Relaxed structures: Pn-3m SiC2N4(100) on P-4m2 InGaP2(100) [zincblende (110)]

3 cells of SiC2N4(100) on 6 of InGaP2(100), with [010] along [011]; the film is strained by +4.9% and −1.6% in the plane and −2.8% along its normal. The learned potential PET-MAD placed the film on the substrate, for up to three pairs of terminations. DFT then relaxed up to 6 Å on each side of the interface, with the rest of the substrate held and the rest of the film rigid, and the same atoms of each slab alone.

The interface (36 C, 36 Ga, 36 In, 72 N, 72 P and 18 Si atoms), relaxed in r2SCAN+rVV10:
270
Lattice="3.9847 5.7092 0 -15.9386 11.4185 0 0 0 56" pbc="T T F"
P -1.998 3.951 7.391
P 1.987 3.951 7.391
P -9.967 9.66 7.391
P -5.983 9.66 7.391
P -1.998 9.66 7.391
P -9.967 15.37 7.391
In -3.991 5.305 7.957
In -0.006 5.305 7.957
In -11.96 11.014 7.957
In -7.976 11.014 7.957
In -3.991 11.014 7.957
In -11.96 16.724 7.957
P 0.001 1.534 9.53
Ga -1.99 2.845 9.501
P -7.968 7.243 9.53
P -3.984 7.243 9.53
P 0.001 7.243 9.53
Ga -9.96 8.554 9.501
Ga -5.975 8.554 9.501
Ga -1.99 8.554 9.501
P -11.953 12.952 9.53
P -7.968 12.952 9.53
Ga -13.944 14.263 9.501
Ga -9.96 14.263 9.501
P -1.993 4.134 11.53
P 1.992 4.134 11.53
P -9.962 9.843 11.53
P -5.978 9.843 11.53
P -1.993 9.843 11.53
P -9.962 15.552 11.53
In -3.984 5.697 11.562
In 0.001 5.697 11.562
In -11.953 11.406 11.562
In -7.968 11.406 11.562
In -3.984 11.406 11.562
In -11.953 17.115 11.562
P 0 1.548 13.531
Ga -1.992 2.855 13.531
Ga 1.992 2.855 13.531
P -7.969 7.257 13.531
P -3.985 7.257 13.531
P 0 7.257 13.531
Ga -9.962 8.564 13.531
Ga -5.977 8.564 13.531
Ga -1.992 8.564 13.531
P -11.954 12.967 13.531
P -7.969 12.967 13.531
Ga -9.962 14.273 13.531
In 0 0 15.524
P -1.992 4.161 15.524
P 1.992 4.161 15.524
In -7.969 5.709 15.524
In -3.985 5.709 15.524
In 0 5.709 15.524
P -9.962 9.87 15.524
P -5.977 9.87 15.524
P -1.992 9.87 15.524
In -11.954 11.418 15.524
In -7.969 11.418 15.524
P -9.962 15.579 15.524
P 0 1.548 17.516
Ga -1.992 2.855 17.516
Ga 1.992 2.855 17.516
P -7.969 7.257 17.516
P -3.985 7.257 17.516
P 0 7.257 17.516
Ga -9.962 8.564 17.516
Ga -5.977 8.564 17.516
Ga -1.992 8.564 17.516
P -11.954 12.967 17.516
P -7.969 12.967 17.516
Ga -9.962 14.273 17.516
In 0 0 19.508
P -1.992 4.161 19.508
P 1.992 4.161 19.508
In -7.969 5.709 19.508
In -3.985 5.709 19.508
In 0 5.709 19.508
P -9.962 9.87 19.508
P -5.977 9.87 19.508
P -1.992 9.87 19.508
In -11.954 11.418 19.508
In -7.969 11.418 19.508
P -9.962 15.579 19.508
P 0 1.548 21.501
Ga -1.992 2.855 21.501
Ga 1.992 2.855 21.501
P -7.969 7.257 21.501
P -3.985 7.257 21.501
P 0 7.257 21.501
Ga -9.962 8.564 21.501
Ga -5.977 8.564 21.501
Ga -1.992 8.564 21.501
P -11.954 12.967 21.501
P -7.969 12.967 21.501
Ga -9.962 14.273 21.501
In 0 0 23.493
P -1.992 4.161 23.493
P 1.992 4.161 23.493
In -7.969 5.709 23.493
In -3.985 5.709 23.493
In 0 5.709 23.493
P -9.962 9.87 23.493
P -5.977 9.87 23.493
P -1.992 9.87 23.493
In -11.954 11.418 23.493
In -7.969 11.418 23.493
P -9.962 15.579 23.493
Ga -1.992 8.562 25.449
Ga -13.959 14.231 25.427
Ga -9.934 14.215 25.449
P -0.02 1.537 25.481
Ga -2.03 2.878 25.488
P 0.002 7.244 25.494
P -3.983 7.259 25.483
Ga -9.944 8.549 25.465
Ga -5.952 8.576 25.468
P -7.949 12.926 25.536
P -7.943 7.25 25.564
P -11.962 12.923 25.563
P -1.966 4.232 27.408
P 1.889 4.181 27.369
P -1.915 9.829 27.403
P -9.933 9.864 27.437
P -5.919 9.976 27.432
In -11.996 17.027 27.399
In -3.971 5.757 27.541
P -9.988 15.499 27.492
In -7.824 5.688 27.611
In -0.056 5.876 27.645
In -11.965 11.332 27.576
In -7.964 11.46 27.644
Ga -14.036 14.008 29.026
Ga -5.692 8.332 29.064
Ga -9.818 13.888 29.195
P -0.206 1.574 29.303
Ga -1.931 8.386 29.311
Ga -9.992 8.48 29.35
Ga -2.257 3.055 29.412
P -7.837 7.409 29.578
P -3.883 7.075 29.674
P -12.057 12.967 29.682
P 0.029 7.167 29.754
P -7.913 12.778 29.827
N -1.946 9.759 30.616
N -0.387 0.566 30.709
N -9.979 9.689 30.826
C -6.229 4.942 31.331
C -10.95 10.121 31.373
C -0.901 1.31 31.564
Si -1.818 3.729 31.716
Si -7.087 7.362 31.741
N -5.863 8.588 31.805
Si -12.413 12.19 31.851
N -11.952 10.565 31.957
N -0.492 4.71 32.148
N -6.51 5.841 32.145
N -1.372 2.11 32.326
C -4.861 8.613 32.518
N -13.956 12.373 32.501
C 0.615 4.764 32.618
N -3.123 4.269 32.656
N -11.351 13.255 32.664
N -8.26 7.878 32.839
C -10.216 12.899 32.939
N 1.754 4.865 33.022
C -4.133 3.821 33.154
C -9.354 7.552 33.24
N -3.855 8.66 33.16
C -14.765 11.729 33.153
N -9.096 12.53 33.157
N -1.14 9.121 33.688
N -6.451 12.985 33.665
N -11.597 16.852 33.807
Si -2.66 8.885 34.348
Si 2.756 5.099 34.362
Si -7.932 12.698 34.374
N 2.217 6.469 35.213
N -2.532 7.438 35.214
N -3.096 10.275 35.213
N -7.845 11.244 35.214
N -8.408 14.081 35.213
N -13.158 15.05 35.214
C -1.806 1.715 35.941
C -7.119 5.521 35.941
C -2.469 6.474 35.929
C -12.432 9.328 35.941
C -7.782 10.28 35.929
C -13.095 14.086 35.929
N -2.397 5.505 36.639
N -7.71 9.311 36.639
N -13.023 13.117 36.639
N -1.86 2.678 36.659
N -7.173 6.484 36.659
N -12.486 10.291 36.659
Si -2.139 4.098 37.541
Si -7.452 7.904 37.541
Si -12.765 11.71 37.541
N -3.52 3.949 38.492
N -0.77 4.262 38.504
N -8.833 7.756 38.492
N -6.083 8.068 38.504
N -14.146 11.562 38.492
N -11.396 11.874 38.504
C -4.467 3.63 39.165
C 0.189 4.567 39.161
C -9.78 7.436 39.165
C -5.124 8.373 39.161
C -15.093 11.242 39.165
C -10.437 12.18 39.161
N 1.142 4.893 39.821
N -4.171 8.699 39.821
N -1.428 9.025 39.836
N -9.484 12.505 39.821
N -6.741 12.831 39.836
N -12.054 16.638 39.836
Si 2.509 5.051 40.788
Si -2.804 8.858 40.788
Si -8.117 12.664 40.788
N 2.217 6.469 41.67
N -2.532 7.438 41.671
N -3.096 10.275 41.67
N -7.845 11.244 41.671
N -8.408 14.081 41.67
N -13.158 15.05 41.671
C -1.806 1.715 42.397
C -7.119 5.521 42.397
C -2.469 6.474 42.386
C -12.432 9.328 42.397
C -7.782 10.28 42.386
C -13.095 14.086 42.386
N -1.86 2.678 43.115
N -2.397 5.505 43.096
N -7.173 6.484 43.115
N -7.71 9.311 43.096
N -12.486 10.291 43.115
N -13.023 13.117 43.096
Si -2.105 4.098 43.96
Si -7.418 7.905 43.96
Si -12.731 11.711 43.96
N -0.713 4.398 44.887
N -6.026 8.204 44.887
N -11.338 12.01 44.887
N -3.445 3.845 44.965
N -8.758 7.651 44.965
N -14.071 11.458 44.965
C 0.456 4.505 45.075
C -4.857 8.311 45.075
C -10.17 12.117 45.075
N 1.66 4.697 45.24
N -3.653 8.503 45.24
N -8.966 12.309 45.24
C -4.228 3.097 45.46
C -9.541 6.903 45.46
C -14.854 10.709 45.46
N -1.017 8.04 46.006
N -6.33 11.847 46.006
N -11.643 15.653 46.006
Si -2.585 7.532 46.097
Si -7.898 11.338 46.097
Si -13.211 15.145 46.097
N -3.158 6.284 46.907
N -8.471 10.09 46.907
N -13.784 13.896 46.907
C -2.633 5.433 47.741
C -7.946 9.239 47.741
C -13.259 13.045 47.741
N -2.235 4.641 48.506
N -7.548 8.447 48.506
N -12.861 12.253 48.506

The strained slab of Pn-3m SiC2N4(100) alone (36 C, 72 N and 18 Si atoms), relaxed in r2SCAN+rVV10:
126
Lattice="3.9847 5.7092 0 -15.9386 11.4185 0 0 0 32" pbc="T T F"
N -6.946 6.825 7.357
C -6.091 5.872 7.566
N -5.325 4.994 7.728
N -8.546 9.023 7.914
N -14.64 12.836 8.019
C -9.669 9.355 8.059
N -10.878 9.655 8.19
C 0.242 1.863 8.257
Si -7.153 8.042 8.414
N -0.952 2.283 8.562
N -5.856 9.116 8.728
Si -1.359 3.801 8.935
Si -11.709 10.836 8.946
N -0.238 5.049 8.974
C -4.765 8.923 9.219
C 0.949 5.01 9.255
N -10.944 12.252 9.354
N -2.822 4.262 9.488
N 2.122 5.014 9.525
N -13.221 10.55 9.456
C -9.728 12.441 9.47
N -8.561 12.665 9.594
N -3.66 8.751 9.678
C -3.925 3.853 9.839
N -7.668 7.545 10.023
C -14.274 10.878 9.992
N -0.957 9.175 10.307
C -8.82 7.458 10.362
N -15.277 11.114 10.588
N -9.978 7.441 10.719
Si -2.53 8.942 10.891
Si 2.99 5.174 10.967
Si -7.574 12.789 11.017
N 2.356 6.523 11.78
N -2.393 7.493 11.781
N -2.957 10.329 11.78
N -7.706 11.299 11.781
N -8.269 14.135 11.78
N -13.019 15.105 11.781
C -1.667 1.77 12.507
C -6.98 5.576 12.507
C -2.33 6.528 12.496
C -12.293 9.382 12.507
C -7.643 10.334 12.496
C -12.956 14.14 12.496
N -1.721 2.733 13.226
N -2.258 5.559 13.206
N -7.034 6.539 13.226
N -7.571 9.365 13.206
N -12.347 10.345 13.226
N -12.884 13.171 13.206
Si -2 4.152 14.107
Si -7.313 7.958 14.107
Si -12.626 11.764 14.107
N -3.381 4.004 15.059
N -0.631 4.316 15.07
N -8.694 7.81 15.059
N -5.944 8.123 15.07
N -14.007 11.616 15.059
N -11.257 11.929 15.07
C -4.328 3.684 15.732
C 0.328 4.622 15.728
C -9.641 7.491 15.732
C -4.985 8.428 15.728
C -14.954 11.297 15.732
C -10.298 12.234 15.728
N 1.281 4.947 16.388
N -4.032 8.754 16.388
N -1.289 9.08 16.403
N -9.345 12.56 16.388
N -6.602 12.886 16.403
N -11.915 16.692 16.403
Si 2.648 5.106 17.354
Si -2.665 8.912 17.354
Si -7.978 12.718 17.354
N 2.356 6.523 18.237
N -2.393 7.493 18.238
N -2.957 10.329 18.237
N -7.706 11.299 18.238
N -8.269 14.135 18.237
N -13.019 15.105 18.238
C -1.667 1.77 18.964
C -6.98 5.576 18.964
C -2.33 6.528 18.953
C -12.293 9.382 18.964
C -7.643 10.334 18.953
C -12.956 14.14 18.953
N -1.721 2.733 19.682
N -2.258 5.559 19.663
N -7.034 6.539 19.682
N -7.571 9.365 19.663
N -12.347 10.345 19.682
N -12.884 13.171 19.663
Si -1.966 4.153 20.527
Si -7.279 7.959 20.527
Si -12.592 11.765 20.527
N -3.306 3.9 21.532
N -0.574 4.452 21.454
N -8.619 7.706 21.532
N -5.887 8.258 21.454
N -13.932 11.512 21.532
N -11.2 12.065 21.454
C 0.595 4.559 21.642
C -4.718 8.365 21.642
C -10.031 12.171 21.642
N 1.799 4.751 21.807
N -3.514 8.557 21.807
N -8.826 12.363 21.807
C -4.089 3.151 22.027
C -9.402 6.957 22.027
C -14.715 10.764 22.027
N -0.878 8.095 22.573
N -6.191 11.901 22.573
N -11.504 15.707 22.573
Si -2.446 7.587 22.664
Si -7.759 11.393 22.664
Si -13.072 15.199 22.664
N -3.019 6.338 23.474
N -8.332 10.145 23.474
N -13.645 13.951 23.474
C -2.494 5.487 24.308
C -7.807 9.294 24.308
C -13.12 13.1 24.308
N -2.096 4.695 25.073
N -7.409 8.501 25.073
N -12.722 12.307 25.073
